Relaxed structures from a DFT study of interstitial H near the interface of SiO2 on the polar faces of GaN

They can include metastable forms and reference structures, such as a clean host or a free molecule. Learned potentials proposed many of the starting structures, and made any amorphous part.

A periodic cell (Ga158H13N150O146Si66, charge +1), relaxed in HSE06:
533
Lattice="11.0371 11.4701 0 -11.9201 11.4701 0 0.483 -0.349 25.1699" pbc="T T T"
N -9.153 8.849 0.443
N 2.29 8.854 0.435
N -3.022 7.216 0.508
N -3.448 18.624 0.494
N 5.381 8.002 0.64
N -6.886 11.126 0.615
N 4.531 11.099 0.556
N -2.099 4.197 0.692
N 3.215 5.745 0.71
N 0.111 6.49 0.711
N -6.064 8.022 0.696
N -2.53 15.649 0.711
N 5.802 16.37 0.743
N 2.786 17.207 0.717
N -0.312 17.949 0.724
N 1.015 3.488 0.844
N -0.777 9.571 0.828
N -10.031 11.939 0.842
N 1.434 11.938 0.844
N -5.673 16.352 0.75
N -1.164 21.003 0.784
N -1.144 1.238 0.877
N -3.761 10.362 0.853
N -1.612 12.665 0.906
N -4.725 13.404 0.907
N 6.759 13.457 0.859
N 0.571 14.942 0.853
N 7.729 10.331 0.974
N -7.813 14.2 0.969
N 3.667 14.191 0.96
Ga 7.172 8.431 1.23
Ga 4.053 9.339 1.212
Ga -7.393 9.358 1.227
Ga 6.24 11.664 1.207
Ga -3.468 5.447 1.26
Ga 1.868 7.068 1.262
Ga -1.23 7.744 1.254
Ga -4.279 8.557 1.329
Ga -10.412 10.087 1.315
Ga 1.017 10.097 1.316
Ga 3.249 12.36 1.349
Ga -3.904 16.875 1.281
Ga 1.449 18.536 1.27
Ga -1.657 19.19 1.257
Ga -2.498 2.455 1.433
Ga 2.765 4.008 1.437
Ga -0.358 4.753 1.359
Ga 4.984 6.194 1.364
Ga 9.594 10.924 1.377
Ga -5.163 11.592 1.395
Ga -8.2 12.362 1.358
Ga -2.944 13.901 1.445
Ga 2.322 15.47 1.434
Ga -0.791 16.21 1.37
Ga 4.555 17.689 1.375
Ga 0.586 1.73 1.495
Ga -2.028 10.897 1.496
Ga 0.114 13.18 1.5
Ga -6.046 14.657 1.529
Ga 5.425 14.687 1.528
N 1.894 7.053 3.244
N -1.231 7.78 3.242
N 7.174 8.491 3.204
N -7.388 9.324 3.224
N 4.093 9.319 3.208
Ga 7.646 10.331 3.162
N 6.276 11.627 3.241
N -1.676 19.251 3.24
N -0.337 4.728 3.315
N -3.422 5.499 3.251
N 4.983 6.264 3.305
N -4.291 8.541 3.28
N 1.02 10.074 3.277
N 9.456 10.858 3.338
N -8.246 12.366 3.334
N 3.235 12.361 3.326
N -0.775 16.199 3.324
N -3.863 16.968 3.263
N 4.542 17.732 3.314
N 1.455 18.522 3.251
N 0.578 21.544 3.276
N 0.58 1.683 3.413
N 2.763 3.985 3.367
N -2.063 10.851 3.418
N -5.171 11.597 3.351
N 0.139 13.152 3.419
N -2.971 13.912 3.394
N 8.508 13.907 3.38
N -6.057 14.667 3.44
N 5.424 14.666 3.436
N 2.325 15.451 3.366
Ga 3.211 5.777 3.946
Ga 0.115 6.528 3.902
Ga -2.975 7.265 3.936
Ga -6.065 8.055 3.926
Ga 5.406 8.053 3.92
Ga -9.128 8.819 3.932
Ga 2.343 8.82 3.927
Ga -0.74 9.544 3.945
Ga 4.545 11.08 3.942
Ga 2.773 17.244 3.949
Ga -0.32 17.995 3.906
Ga -3.413 18.732 3.937
Ga -1.177 21.009 3.942
Ga -1.193 1.176 4.015
Ga 0.996 3.482 3.995
Ga -2.107 4.247 3.96
Ga -5.165 5.005 3.98
Ga -3.845 10.32 3.973
Ga -6.937 11.085 3.963
Ga 1.465 11.85 3.964
Ga -10.01 11.852 3.965
Ga -1.634 12.643 4.027
Ga -4.733 13.375 4.013
Ga 6.747 13.372 3.994
Ga -7.841 14.155 4.004
Ga 3.638 14.153 4
Ga 0.558 14.947 3.998
Ga -2.545 15.711 3.969
Ga -5.61 16.471 3.982
H 7.62 10.341 5.153
N 0.994 3.465 5.923
N -2.111 4.241 5.908
N 3.226 5.767 5.889
N 0.125 6.523 5.872
N -2.975 7.276 5.896
N -6.055 8.051 5.894
N 5.431 8.055 5.889
N -9.13 8.828 5.891
N 2.354 8.831 5.887
N -0.731 9.556 5.896
N -3.845 10.323 5.925
N -6.936 11.091 5.924
N 4.553 11.092 5.909
N -10.029 11.852 5.916
N 1.452 11.851 5.914
N -4.749 13.388 5.946
N 6.729 13.38 5.932
N 3.635 14.162 5.948
N 0.554 14.934 5.926
N -2.55 15.718 5.915
N -5.619 16.477 5.926
N 5.861 16.474 5.923
N 2.784 17.234 5.893
N -0.32 17.998 5.875
N -3.422 18.755 5.897
N -1.178 21.032 5.893
N -1.635 12.634 5.97
N 9.843 12.628 5.959
N -7.847 14.166 5.95
N 7.637 10.332 6.159
Ga -0.334 4.734 6.528
Ga 1.903 7.041 6.502
Ga -1.211 7.791 6.534
Ga -2.065 10.818 6.543
Ga -2.983 13.922 6.537
Ga 8.495 13.921 6.537
Ga -0.773 16.203 6.532
Ga 1.463 18.508 6.505
Ga -1.652 19.263 6.542
Ga 0.597 1.678 6.564
Ga 2.748 3.997 6.554
Ga -3.427 5.51 6.59
Ga 4.977 6.27 6.572
Ga -4.292 8.547 6.568
Ga 7.173 8.495 6.627
Ga -7.366 9.312 6.573
Ga 4.111 9.314 6.573
Ga 1.013 10.081 6.572
Ga 9.472 10.836 6.604
Ga -5.166 11.599 6.567
Ga 6.268 11.643 6.628
Ga -8.271 12.365 6.555
Ga 3.203 12.364 6.552
Ga 0.151 13.144 6.565
Ga -6.065 14.688 6.555
Ga 5.413 14.693 6.551
Ga 2.307 15.465 6.556
Ga -3.868 16.975 6.592
Ga 4.54 17.744 6.57
Ga 0.579 21.55 6.574
N 1.926 7.045 8.427
N 1.483 18.514 8.43
N 0.603 1.667 8.518
N 2.715 4.01 8.491
N -0.342 4.713 8.469
N 4.986 6.273 8.532
N -1.218 7.796 8.486
N -4.283 8.554 8.53
N -7.353 9.313 8.544
N 4.128 9.315 8.545
N 1.015 10.09 8.545
N -2.045 10.807 8.49
N 9.444 10.811 8.531
N -5.158 11.607 8.52
N -8.281 12.37 8.503
N 3.2 12.367 8.501
N 0.164 13.136 8.518
N -3.001 13.923 8.461
N 8.476 13.919 8.462
N -6.079 14.699 8.499
N 5.402 14.697 8.497
N 2.275 15.477 8.493
N -0.781 16.184 8.471
N 4.544 17.74 8.531
N -1.662 19.27 8.492
N 0.571 21.559 8.548
N -3.449 5.506 8.551
N 7.193 8.547 8.568
N 6.312 11.615 8.56
N -3.89 16.98 8.553
Ga 0.155 6.519 8.996
Ga -1.654 12.64 9.008
Ga 9.828 12.652 9.032
Ga -0.285 17.988 9.001
Ga -2.109 4.22 9.127
Ga 2.331 8.794 9.139
Ga -6.935 11.131 9.121
Ga 4.533 11.129 9.146
Ga -4.758 13.416 9.126
Ga 6.72 13.427 9.149
Ga -7.873 14.197 9.058
Ga 3.607 14.196 9.06
Ga -2.549 15.688 9.126
Ga 1.892 20.263 9.139
Ga 0.974 3.46 9.184
Ga 3.21 5.771 9.174
Ga -2.969 7.282 9.194
Ga -6.019 8.024 9.202
Ga 5.45 8.021 9.225
Ga -0.733 9.541 9.204
Ga -3.807 10.338 9.161
Ga 7.673 10.34 9.188
Ga -10.015 11.864 9.227
Ga 1.462 11.864 9.225
Ga 0.532 14.927 9.184
Ga -5.659 16.453 9.24
Ga 5.819 16.455 9.239
Ga 2.77 17.24 9.174
Ga -3.406 18.746 9.217
Ga -1.165 21.006 9.229
N 0.218 6.519 10.86
N -1.689 12.653 10.882
N 9.789 12.659 10.901
N -7.936 14.228 10.94
N 3.544 14.227 10.942
N -0.224 17.99 10.865
N -2.126 4.206 11.062
N 3.224 5.766 11.095
N 2.37 8.8 11.085
N -3.739 10.368 11.106
N 7.74 10.37 11.127
N 4.527 11.148 11.12
N -6.947 11.15 11.101
N -4.798 13.427 11.071
N 6.681 13.431 11.089
N -2.567 15.677 11.062
N 2.782 17.235 11.095
N 1.93 20.271 11.085
N 0.893 3.43 11.202
N -2.972 7.27 11.169
N -5.997 8.052 11.218
N 5.478 8.052 11.235
N -0.69 9.485 11.242
N 0.451 14.898 11.203
N -5.707 16.426 11.249
N -3.412 18.74 11.186
N -9.993 11.876 11.28
N 1.485 11.876 11.277
N 5.77 16.427 11.25
N -1.13 20.953 11.257
Ga -7.352 9.341 11.464
Ga 4.12 9.339 11.486
Ga -0.379 4.844 11.599
Ga -0.82 16.311 11.6
Ga 0.435 1.575 11.703
Ga -1.134 7.594 11.663
Ga -1.942 10.908 11.667
Ga 9.54 10.91 11.685
Ga -5.122 11.63 11.689
Ga 6.354 11.633 11.707
Ga -8.174 12.519 11.729
Ga 3.299 12.521 11.739
Ga -0.012 13.041 11.697
Ga -3 13.884 11.652
Ga 8.478 13.89 11.671
Ga -6.204 14.588 11.718
Ga 5.271 14.593 11.727
Ga -1.572 19.061 11.681
Ga 2.713 3.998 11.782
Ga -3.463 5.451 11.766
Ga 1.889 6.999 11.775
Ga 2.27 15.468 11.782
Ga -3.904 16.916 11.772
Ga 1.45 18.47 11.776
Ga -4.21 8.622 11.877
Ga 7.267 8.62 11.894
Ga 1.092 10.034 11.917
Ga 0.656 21.504 11.922
Ga 4.908 6.264 11.961
Ga 4.466 17.741 11.956
O -0.858 6.045 13.048
O -1.297 17.512 13.053
O -0.954 11.812 13.167
O 10.52 11.805 13.181
O -7.046 13.529 13.199
O 4.428 13.527 13.205
H 2.721 3.93 13.311
H 1.667 6.939 13.288
H 2.282 15.4 13.311
H 1.228 18.412 13.289
O -5.27 11.32 13.429
O 6.202 11.318 13.445
O -2.967 13.47 13.414
O 8.505 13.465 13.429
O -3.293 5.301 13.554
O -3.735 16.772 13.559
O -4.079 8.954 13.665
O 7.394 8.952 13.682
O -9.997 9.771 13.663
O 1.489 9.774 13.658
O 4.785 6.378 13.783
O 4.332 17.869 13.779
Si -1.876 5.577 14.241
Si -2.089 12.407 14.237
Si -2.319 17.05 14.245
Si 9.386 12.403 14.251
Si -4.4 10.372 14.386
Si 7.072 10.371 14.402
O -2.971 11.128 14.718
O 8.501 11.127 14.736
Si -6.969 13.897 14.806
Si 4.505 13.895 14.812
O 3.152 8.068 14.916
O -5.865 15.101 14.882
O 5.606 15.104 14.883
O 2.688 19.535 14.942
O -1.332 4.25 14.958
Si -9.097 9.495 14.954
Si 2.384 9.489 14.951
O -7.92 10.621 14.962
O 3.55 10.626 14.978
O -1.779 15.727 14.97
Si 3.922 6.664 15.118
Si 3.475 18.138 15.121
O 2.808 5.479 15.309
O -1.864 6.819 15.276
O -8.417 14.385 15.328
O 3.056 14.379 15.334
O 2.372 16.945 15.312
O -2.309 18.3 15.273
O -0.894 1.682 15.464
O -1.337 13.154 15.454
O 0.977 3.498 15.687
O -5.361 10.256 15.698
O 6.11 10.255 15.713
O -6.504 12.666 15.728
O 4.973 12.668 15.737
O 0.533 14.969 15.683
Si -0.589 3.205 15.934
Si 2.486 4.022 15.927
Si -1.032 14.674 15.935
Si 2.041 15.49 15.93
O -4.114 5.832 16.033
Si -6.733 11.077 15.971
Si 4.74 11.08 15.984
O -4.551 17.3 16.036
Si -5.145 15.775 16.171
Si 6.328 15.778 16.171
O 1.522 9.56 16.302
O 1.08 21.074 16.305
Si -2.966 6.933 16.44
Si -3.405 18.404 16.443
O -6.698 6.769 16.531
O 4.779 6.766 16.531
O -3.292 8.509 16.665
O 8.185 8.508 16.683
O -4.02 14.759 16.712
O 7.455 14.762 16.708
O -0.983 9.854 16.863
O -1.432 21.333 16.859
O -6.298 15.903 17.305
O 5.178 15.906 17.308
O -1.137 3.347 17.469
O 2.619 4.122 17.51
Si -2.461 9.637 17.495
Si 0.489 9.584 17.512
Si 9.018 9.64 17.504
O -7.225 10.802 17.484
O 4.249 10.807 17.499
O -1.574 14.808 17.471
O 2.169 15.588 17.514
Si 0.041 21.063 17.509
O -3.368 10.961 17.687
O 8.104 10.959 17.699
Si 5.268 5.924 17.85
O -2.372 6.455 17.865
Si 4.823 17.398 17.852
O -2.804 17.92 17.864
Si -2.664 3.2 18.047
Si -3.101 14.663 18.051
O 0.538 8.167 18.317
O 0.089 19.629 18.281
O -10.601 10.786 18.548
O 0.901 10.793 18.527
O -4.884 6.421 18.687
O 6.601 6.418 18.681
O -3.346 13.28 18.827
O 8.127 13.286 18.823
Si 2.749 4.861 18.919
O 4.065 5.812 18.917
Si 2.299 16.334 18.919
O 3.613 17.287 18.912
O -2.105 9.189 19.015
O 9.391 9.206 19.028
Si -7.033 11.283 19.016
Si 4.441 11.287 19.03
Si -3.907 11.778 18.994
Si 7.568 11.786 18.999
O -3.126 4.355 19.095
Si -3.351 5.962 19.06
O -3.562 15.821 19.098
Si -3.789 17.427 19.054
O 1.464 5.797 19.217
O -5.495 11.737 19.155
O 5.982 11.733 19.17
O 1.008 17.266 19.214
O -7.927 12.613 19.276
O 3.555 12.621 19.29
Si 0.993 7.293 19.605
Si 0.546 18.771 19.579
O 2.906 3.643 19.947
O -7.443 10.037 19.996
O 4.024 10.041 20.01
O 2.463 15.121 19.953
Si -10.724 11.323 20.076
Si 0.749 11.329 20.053
O 1.824 19.515 20.224
O 1.653 1.39 20.291
O 2.264 8.035 20.272
O -3.325 11.076 20.34
O 8.161 11.097 20.35
O 1.203 12.867 20.276
Si -8.788 13.559 20.279
Si 2.681 13.565 20.283
Si -2.047 10.099 20.359
Si 9.433 10.113 20.374
O -3.326 18.094 20.443
O -2.883 6.617 20.452
O -0.783 11.094 20.484
O 10.706 11.09 20.535
O -0.698 18.64 20.633
O -0.252 7.128 20.651
Si -8.599 9.364 20.925
Si 2.865 9.377 20.941
O 1.678 10.464 21.046
O -9.781 10.457 21.054
Si -1.715 7.361 21.289
Si -2.162 18.848 21.273
O -2.001 8.945 21.475
O -2.48 20.426 21.493
O -7.948 13.662 21.655
O 3.505 13.662 21.67
O 4.951 11.539 22.306
O -8.219 8.907 22.444
O -6.57 11.515 22.352
O 3.244 8.968 22.481
O -1.83 6.758 22.817
Si -7.083 12.958 22.8
Si 4.389 12.954 22.797
O -2.264 18.236 22.797
O 5.762 8.925 23.334
O -5.753 8.967 23.428
O 4.933 4.49 23.513
O -0.421 4.592 23.533
O 1.137 7.634 23.5
O 4.493 15.98 23.481
O 0.707 19.117 23.53
O -1.709 2.236 23.602
O -3.119 4.416 23.634
O 2.325 5.02 23.567
O 6.965 6.547 23.625
O -5.87 13.725 23.564
O -2.14 13.72 23.618
O 5.581 13.728 23.583
O -0.857 16.082 23.555
O 1.9 16.509 23.564
O 1.124 1.149 23.705
O -4.506 6.572 23.661
Ga 5.53 10.643 23.732
O 0.676 12.662 23.74
O -3.539 15.933 23.669
O 4.25 6.911 23.773
O -3.165 8.645 23.836
Si 2.28 8.703 23.779
Ga -5.873 10.708 23.79
O -1.573 10.66 23.84
O -4.131 11.232 23.827
O 3.828 18.399 23.822
Si 1.893 20.155 23.773
Ga 0.766 5.891 23.918
Si -2.952 7.062 23.938
O 8.313 8.595 23.938
O -9.779 10.189 23.876
O 1.614 10.192 23.885
O 9.865 10.66 23.913
O -8.221 12.53 23.948
O 3.262 12.463 23.93
Ga 0.345 17.368 23.932
Si -3.392 18.453 23.922
Si -1.691 3.776 24.037
Si 5.718 7.537 24.038
O 7.277 11.162 23.994
Ga -5.308 15.479 23.965
Ga 6.158 15.495 23.958
Ga -0.619 0.915 24.072
Si 3.77 5.38 24.084
Si -5.74 7.566 24.098
Ga -1.072 12.372 24.099
Si -2.116 15.251 24.06
Si 3.345 16.863 24.09
Si -9.589 11.743 24.25
Si 8.427 10.128 24.326
Si -3.035 10.175 24.256
Si 1.861 11.741 24.254
H -0.691 20.726 24.935
H 1.514 3.093 24.992
H -0.35 9.348 24.984
H 7.222 13.138 25.006
H 1.06 14.537 25.002
H -4.269 13.016 25.053
H -7.254 13.867 25.125
H 4.241 13.861 25.116
